Relaxed point defects in Er8Os5Ag3 (Pm-3m)

Each is one defect in a periodic cell, named by the atoms that it adds and removes. Nearby atoms may have rearranged, and its site needn't be the most stable one. Unless it was free, the lattice is the bulk crystal's, which may come from another functional.

One Os vacancy (Ag9Er24Os14), relaxed in r2SCAN:
47
Lattice="6.8385 0 -6.8385 0 -6.8385 6.8385 -13.677 -13.677 6.8385" pbc="T T T"
Er 5.051 -1.787 -5.045
Os 3.42 -3.419 -3.419
Os 3.419 0 -3.419
Er 5.051 -5.045 -1.787
Er 1.794 -1.787 -1.787
Er -1.743 -8.581 -1.743
Er 1.732 -5.106 -1.748
Os -3.426 -10.265 -0.002
Ag -3.419 -6.838 0
Os -0.004 -6.843 -0.004
Ag 3.389 -6.845 -0.006
Ag -0.006 -3.45 -0.006
Os 3.419 -3.419 0
Er -1.736 -11.931 1.746
Er -5.092 -8.575 1.746
Er -1.746 -8.584 1.736
Er 1.732 -8.586 1.732
Er -1.748 -5.106 1.732
Er 1.727 -5.111 1.727
Er -5.051 -11.889 1.787
Ag -6.832 -13.671 3.45
Os -3.426 -13.679 3.412
Os -6.841 -10.265 3.412
Os -3.419 -10.258 3.419
Os 0.002 -10.251 3.426
Ag -6.838 -6.838 3.419
Os -3.412 -6.836 3.426
Ag -0.006 -6.845 3.389
Os 0 -3.419 3.419
Er -8.566 -15.404 5.111
Er -5.091 -15.409 5.106
Er -8.571 -11.929 5.106
Er -5.092 -11.931 5.102
Er -1.746 -11.941 5.092
Er -5.102 -8.584 5.092
Er -1.787 -8.626 5.051
Ag -6.832 -17.066 6.845
Ag -10.227 -13.671 6.845
Os -6.834 -13.673 6.843
Ag -6.838 -10.258 6.838
Os -3.412 -10.251 6.841
Er -8.632 -18.728 8.626
Er -11.89 -15.471 8.626
Er -8.571 -15.409 8.586
Er -5.096 -11.934 8.581
Os -10.258 -17.097 10.257
Er -11.89 -18.728 11.883
